Relaxed structures from a DFT study of the Si-terminated fluorite CoSi2(111) / B20 CoSi(001) junction

They can include metastable forms and reference structures, such as a clean host or a free molecule. Learned potentials proposed many of the starting structures, and made any amorphous part.

The stack (50 Co and 70 Si atoms, net moment 1.8 μB), relaxed in r2SCAN under constraints:
120
Lattice="6.3539 0 0 -3.177 9.3465 0 0 0 36" pbc="T T F"
Si 2.207 0 6.5
Si 5.384 1.869 6.5
Si 2.207 3.739 6.5
Si -0.97 5.608 6.5
Si 2.207 7.477 6.5
Co 0.074 0 7.302
Co 3.251 1.869 7.302
Co 0.074 3.739 7.302
Co 3.251 5.608 7.302
Co 0.074 7.477 7.302
Si 4.295 0 8.105
Si 1.118 1.869 8.105
Si 4.295 3.739 8.105
Si 1.118 5.608 8.105
Si -2.059 7.477 8.105
Si 0.069 0 9.607
Si 3.246 1.869 9.607
Si 0.069 3.739 9.607
Si 3.246 5.608 9.607
Si 0.069 7.477 9.607
Co 4.29 0 10.409
Co 1.113 1.869 10.409
Co 4.29 3.739 10.409
Co 1.113 5.608 10.409
Co -2.064 7.477 10.409
Si 2.157 0 11.212
Si 5.334 1.869 11.212
Si 2.157 3.739 11.212
Si -1.02 5.608 11.212
Si 2.157 7.477 11.212
Si 1.114 1.889 12.7
Si 4.278 3.735 12.715
Si 1.093 5.625 12.709
Si -2.063 7.457 12.711
Si 1.112 9.34 12.708
Co 2.146 -0.001 13.492
Co 5.347 1.862 13.512
Co 2.128 3.775 13.537
Co 2.162 7.475 13.529
Co -1.03 5.58 13.579
Si 3.2 1.893 14.239
Si 3.188 5.611 14.349
Si 0.017 7.476 14.275
Si -3.148 9.343 14.316
Si 0.013 3.71 14.378
Si 2.149 0.064 15.736
Si 5.359 1.832 15.772
Si 2.103 3.795 15.828
Si 2.139 7.482 15.785
Si -1.049 5.532 15.867
Co 3.203 1.971 16.486
Co 0.053 7.553 16.585
Co -3.145 9.309 16.683
Co -0.013 3.58 16.799
Co 3.143 5.642 16.765
Si -2.022 7.464 17.08
Si 4.216 0.117 17.225
Si 0.944 5.621 17.32
Si 1.266 1.738 17.492
Si 4.173 3.725 17.529
Si -0.566 8.442 18.92
Co 3.546 1.456 18.974
Si -0.57 2.449 18.999
Si 2.629 5.392 19.048
Co 3.51 7.572 19.064
Co 0.381 4.537 19.165
Co 1.018 0.785 19.709
Si 2.02 9.238 19.65
Si 2.011 3.017 19.838
Si -1.153 6.102 19.835
Co 4.186 3.877 19.906
Co 1.002 6.996 19.917
Co 0.099 9.202 21.064
Si 4.213 1.991 21.18
Co 0.089 2.958 21.176
Si 1.046 5.125 21.245
Co 3.284 6.084 21.177
Si -2.151 8.258 21.153
Si 1.627 1.407 21.948
Co 5.814 0.522 22.014
Si 4.809 4.54 22.025
Si 1.641 7.686 21.98
Co 2.627 3.633 22.079
Co -0.555 6.804 22.059
Co 3.528 1.419 23.303
Co 0.356 4.558 23.336
Co 3.55 7.67 23.301
Si -0.571 2.398 23.362
Si 2.613 5.526 23.371
Si -0.563 8.654 23.353
Co 1.025 0.773 24.209
Si 2.026 2.975 24.175
Co 4.206 3.892 24.223
Si -1.149 6.11 24.175
Co 1.031 7.02 24.212
Si 2.029 9.224 24.152
Si 4.213 2.013 25.534
Co 0.111 2.988 25.485
Si 1.036 5.128 25.534
Co 3.288 6.103 25.485
Si -2.141 8.244 25.534
Co 0.111 9.219 25.485
Co 5.8 0.534 26.393
Si 1.623 1.435 26.351
Co 2.623 3.649 26.393
Si 4.8 4.55 26.351
Co -0.554 6.765 26.393
Si 1.623 7.666 26.351
Co 3.54 1.44 27.652
Si -0.561 2.415 27.701
Co 0.363 4.556 27.652
Si 2.616 5.531 27.701
Co 3.54 7.671 27.652
Si -0.561 8.646 27.701
Si 2.028 2.994 28.518
Si -1.149 6.109 28.518
Si 2.028 9.225 28.518
Co 1.028 0.779 28.56
Co 4.205 3.895 28.56
Co 1.028 7.01 28.56

One of the parted halves (20 Co and 40 Si atoms), relaxed in r2SCAN with the first 30 atoms held:
60
Lattice="6.3539 0 0 -3.177 9.3465 0 0 0 36" pbc="T T F"
Si 2.207 0 6.5
Si 5.384 1.869 6.5
Si 2.207 3.739 6.5
Si -0.97 5.608 6.5
Si 2.207 7.477 6.5
Co 0.074 0 7.302
Co 3.251 1.869 7.302
Co 0.074 3.739 7.302
Co 3.251 5.608 7.302
Co 0.074 7.477 7.302
Si 4.295 0 8.105
Si 1.118 1.869 8.105
Si 4.295 3.739 8.105
Si 1.118 5.608 8.105
Si -2.059 7.477 8.105
Si 0.069 0 9.607
Si 3.246 1.869 9.607
Si 0.069 3.739 9.607
Si 3.246 5.608 9.607
Si 0.069 7.477 9.607
Co 4.29 0 10.409
Co 1.113 1.869 10.409
Co 4.29 3.739 10.409
Co 1.113 5.608 10.409
Co -2.064 7.477 10.409
Si 2.157 0 11.212
Si 5.334 1.869 11.212
Si 2.157 3.739 11.212
Si -1.02 5.608 11.212
Si 2.157 7.477 11.212
Si 4.292 0.004 12.722
Si 1.116 1.873 12.722
Si 4.292 3.742 12.722
Si 1.115 5.612 12.722
Si -2.062 7.481 12.722
Co 2.157 0.004 13.511
Co 5.334 1.873 13.511
Co 2.156 3.743 13.511
Co -1.02 5.612 13.511
Co 2.157 7.481 13.511
Si 0.023 0.003 14.32
Si 3.2 1.873 14.32
Si 0.022 3.742 14.32
Si 3.199 5.611 14.32
Si 0.023 7.48 14.32
Si 2.158 0.005 15.818
Si 5.335 1.874 15.817
Si 2.158 3.743 15.818
Si -1.019 5.613 15.818
Si 2.158 7.483 15.818
Co 0.028 0.005 16.618
Co 3.206 1.874 16.618
Co 0.028 3.742 16.618
Co 3.205 5.613 16.618
Co 0.029 7.481 16.618
Si 4.248 0.003 17.316
Si 1.073 1.873 17.315
Si 4.248 3.743 17.315
Si 1.072 5.61 17.314
Si -2.104 7.48 17.315

One of the parted halves (30 Co and 30 Si atoms), relaxed in r2SCAN with the first 24 atoms held:
60
Lattice="6.3539 0 0 -3.177 9.3465 0 0 0 36" pbc="T T F"
Si 4.213 2.013 25.534
Co 0.111 2.988 25.485
Si 1.036 5.128 25.534
Co 3.288 6.103 25.485
Si -2.141 8.244 25.534
Co 0.111 9.219 25.485
Co 5.8 0.534 26.393
Si 1.623 1.435 26.351
Co 2.623 3.649 26.393
Si 4.8 4.55 26.351
Co -0.554 6.765 26.393
Si 1.623 7.666 26.351
Co 3.54 1.44 27.652
Si -0.561 2.415 27.701
Co 0.363 4.556 27.652
Si 2.616 5.531 27.701
Co 3.54 7.671 27.652
Si -0.561 8.646 27.701
Si 2.028 2.994 28.518
Si -1.149 6.109 28.518
Si 2.028 9.225 28.518
Co 1.028 0.779 28.56
Co 4.205 3.895 28.56
Co 1.028 7.01 28.56
Co 3.549 1.386 19.145
Si -0.666 2.365 19.101
Co 0.372 4.501 19.145
Si 2.511 5.481 19.1
Co 3.549 7.617 19.145
Si -0.666 8.596 19.1
Si 2.012 2.986 19.696
Si -1.164 6.102 19.696
Si 2.012 9.218 19.695
Co 0.99 0.81 19.9
Co 4.167 3.926 19.901
Co 0.99 7.041 19.9
Si 4.206 2.016 21.204
Co 0.101 2.967 21.188
Si 1.029 5.132 21.204
Co 3.278 6.082 21.187
Si -2.148 8.247 21.204
Co 0.101 9.198 21.188
Si 1.632 1.443 21.997
Si -1.545 4.559 21.997
Si 1.632 7.674 21.996
Co 5.796 0.542 22.052
Co 2.619 3.658 22.052
Co -0.558 6.773 22.051
Co 3.541 1.445 23.327
Co 0.364 4.561 23.327
Co 3.541 7.676 23.327
Si -0.568 2.416 23.372
Si 2.61 5.531 23.372
Si -0.568 8.646 23.372
Co 1.029 0.786 24.219
Si 2.029 2.997 24.176
Co 4.206 3.901 24.219
Si -1.147 6.113 24.176
Co 1.029 7.017 24.219
Si 2.029 9.228 24.176

One of the parted halves (30 Co and 30 Si atoms, net moment 1.2 μB), relaxed in r2SCAN with the first 24 atoms held:
60
Lattice="6.3539 0 0 -3.177 9.3465 0 0 0 36" pbc="T T F"
Si 4.213 2.013 25.534
Co 0.111 2.988 25.485
Si 1.036 5.128 25.534
Co 3.288 6.103 25.485
Si -2.141 8.244 25.534
Co 0.111 9.219 25.485
Co 5.8 0.534 26.393
Si 1.623 1.435 26.351
Co 2.623 3.649 26.393
Si 4.8 4.55 26.351
Co -0.554 6.765 26.393
Si 1.623 7.666 26.351
Co 3.54 1.44 27.652
Si -0.561 2.415 27.701
Co 0.363 4.556 27.652
Si 2.616 5.531 27.701
Co 3.54 7.671 27.652
Si -0.561 8.646 27.701
Si 2.028 2.994 28.518
Si -1.149 6.109 28.518
Si 2.028 9.225 28.518
Co 1.028 0.779 28.56
Co 4.205 3.895 28.56
Co 1.028 7.01 28.56
Si -0.66 2.386 19.041
Si 2.521 5.505 19.037
Si -0.656 8.632 19.017
Co 3.524 1.399 19.083
Co 0.343 4.511 19.082
Co 3.531 7.628 19.064
Si 1.976 2.997 19.644
Si -1.196 6.12 19.633
Si 1.975 9.229 19.624
Co 0.973 0.786 19.888
Co 4.147 3.911 19.888
Co 0.977 7.018 19.896
Si 4.213 2.011 21.178
Co 0.104 2.964 21.17
Si 1.042 5.125 21.183
Co 3.311 6.082 21.177
Si -2.137 8.244 21.17
Co 0.107 9.19 21.163
Co 5.798 0.548 22.038
Si 1.636 1.438 21.976
Co 2.618 3.657 22.037
Si -1.544 4.541 21.985
Si 1.639 7.67 21.976
Co -0.559 6.782 22.051
Co 3.538 1.437 23.311
Co 0.359 4.56 23.312
Co 3.542 7.666 23.3
Si -0.567 2.412 23.367
Si 2.614 5.522 23.362
Si -0.564 8.649 23.363
Co 1.027 0.773 24.211
Si 2.028 2.991 24.168
Co 4.204 3.893 24.214
Si -1.154 6.1 24.168
Co 1.026 7.005 24.21
Si 2.028 9.221 24.161
